Relaxed structures from a DFT study of perovskite SrTiO3 with 1 Bi for Sr and 1 Na for Sr in 4 formula units; lowest arrangement found, stress-free

They can include metastable forms, forms that only their symmetry keeps from distorting, and reference structures, such as a clean host or a free molecule. Many lattices were held, and may come from another functional. Learned potentials proposed many of the starting structures, and made any amorphous part.

A crystal, started in the perovskite structure (BiNaSr2Ti4O12), loosely relaxed in PBEsol with the lattice free:
{"group": "Amm2", "cell": {"a": 7.697, "b": 7.744, "c": 7.953}, "sites": [["Bi", "2b", 0.5, 0, 0.4381], ["Na", "2a", 0, 0, 0.9991], ["O", "4c", 0.2278, 0, 0.7804], ["O", "4c", 0.2823, 0, 0.2458], ["O", "4d", 0, 0.2215, 0.2508], ["O", "4e", 0.5, 0.2397, 0.7718], ["O", "8f", 0.2535, 0.2256, 0.5091], ["Sr", "2a", 0, 0, 0.4843], ["Sr", "2b", 0.5, 0, 0.9884], ["Ti", "8f", 0.2443, 0.241, 0.7367]]}

A crystal, started in the perovskite structure (BiNaSr2Ti4O12), loosely relaxed in PBEsol with the lattice free:
{"group": "Amm2", "cell": {"a": 7.813, "b": 7.701, "c": 7.907}, "sites": [["Bi", "2a", 0, 0, 0.9568], ["Na", "2b", 0.5, 0, 0.9901], ["O", "4c", 0.2379, 0, 0.2519], ["O", "4c", 0.2489, 0, 0.8037], ["O", "4d", 0, 0.2292, 0.7809], ["O", "4e", 0.5, 0.2477, 0.2674], ["O", "8f", 0.2491, 0.2201, 0.5218], ["Sr", "2a", 0, 0, 0.4906], ["Sr", "2b", 0.5, 0, 0.4975], ["Ti", "8f", 0.2573, 0.2476, 0.2472]]}

A crystal, started in the perovskite structure (BiNaSr2Ti4O12), relaxed in PBEsol with the lattice free:
{"group": "Pm", "cell": {"a": 5.497, "b": 7.764, "c": 5.542, "beta": 91.38}, "sites": [["Bi", "1a", 0.4687, 0, 0.5642], ["Na", "1b", 0.9816, 0.5, 0.0118], ["O", "1a", 0.0576, 0, 0.4793], ["O", "1a", 0.4665, 0, 0.9721], ["O", "1b", 0.5402, 0.5, 0.9779], ["O", "1b", 0.9768, 0.5, 0.5125], ["O", "2c", 0.2328, 0.2746, 0.2133], ["O", "2c", 0.2893, 0.2519, 0.7057], ["O", "2c", 0.733, 0.2329, 0.2617], ["O", "2c", 0.7758, 0.2234, 0.7551], ["Sr", "1a", 0.9871, 0, 0.0247], ["Sr", "1b", 0.491, 0.5, 0.5032], ["Ti", "2c", 0.487, 0.2594, 0.0164], ["Ti", "2c", 0.9855, 0.2543, 0.5097]]}

A crystal, started in the perovskite structure (BiNaSr2Ti4O12), relaxed in r2SCAN+rVV10 with the lattice free:
{"group": "Pm", "cell": {"a": 5.503, "b": 7.797, "c": 5.535, "beta": 91.6}, "sites": [["Bi", "1a", 0.461, 0, 0.5619], ["Na", "1b", 0.9788, 0.5, 0.016], ["O", "1a", 0.0548, 0, 0.4858], ["O", "1a", 0.4726, 0, 0.9676], ["O", "1b", 0.5359, 0.5, 0.9824], ["O", "1b", 0.9822, 0.5, 0.5066], ["O", "2c", 0.2322, 0.2707, 0.2109], ["O", "2c", 0.2919, 0.251, 0.7038], ["O", "2c", 0.7324, 0.234, 0.2631], ["O", "2c", 0.7799, 0.2309, 0.7583], ["Sr", "1a", 0.985, 0, 0.0238], ["Sr", "1b", 0.4916, 0.5, 0.5016], ["Ti", "2c", 0.4868, 0.2598, 0.0154], ["Ti", "2c", 0.9841, 0.2558, 0.5105]]}

A crystal, started in the perovskite structure (BiNaSr2Ti4O12), relaxed in LDA with the lattice free:
{"group": "Pm", "cell": {"a": 5.427, "b": 7.689, "c": 5.466, "beta": 90.54}, "sites": [["Bi", "1a", 0.4811, 0, 0.5618], ["Na", "1b", 0.9867, 0.5, 0.0028], ["O", "1a", 0.06, 0, 0.4775], ["O", "1a", 0.4593, 0, 0.9775], ["O", "1b", 0.5486, 0.5, 0.9773], ["O", "1b", 0.9702, 0.5, 0.5196], ["O", "2c", 0.2267, 0.2797, 0.2138], ["O", "2c", 0.2872, 0.2537, 0.7072], ["O", "2c", 0.7281, 0.2303, 0.2658], ["O", "2c", 0.7712, 0.2176, 0.7565], ["Sr", "1a", 0.9899, 0, 0.0231], ["Sr", "1b", 0.4939, 0.5, 0.4996], ["Ti", "2c", 0.4894, 0.259, 0.0145], ["Ti", "2c", 0.9908, 0.2541, 0.5073]]}
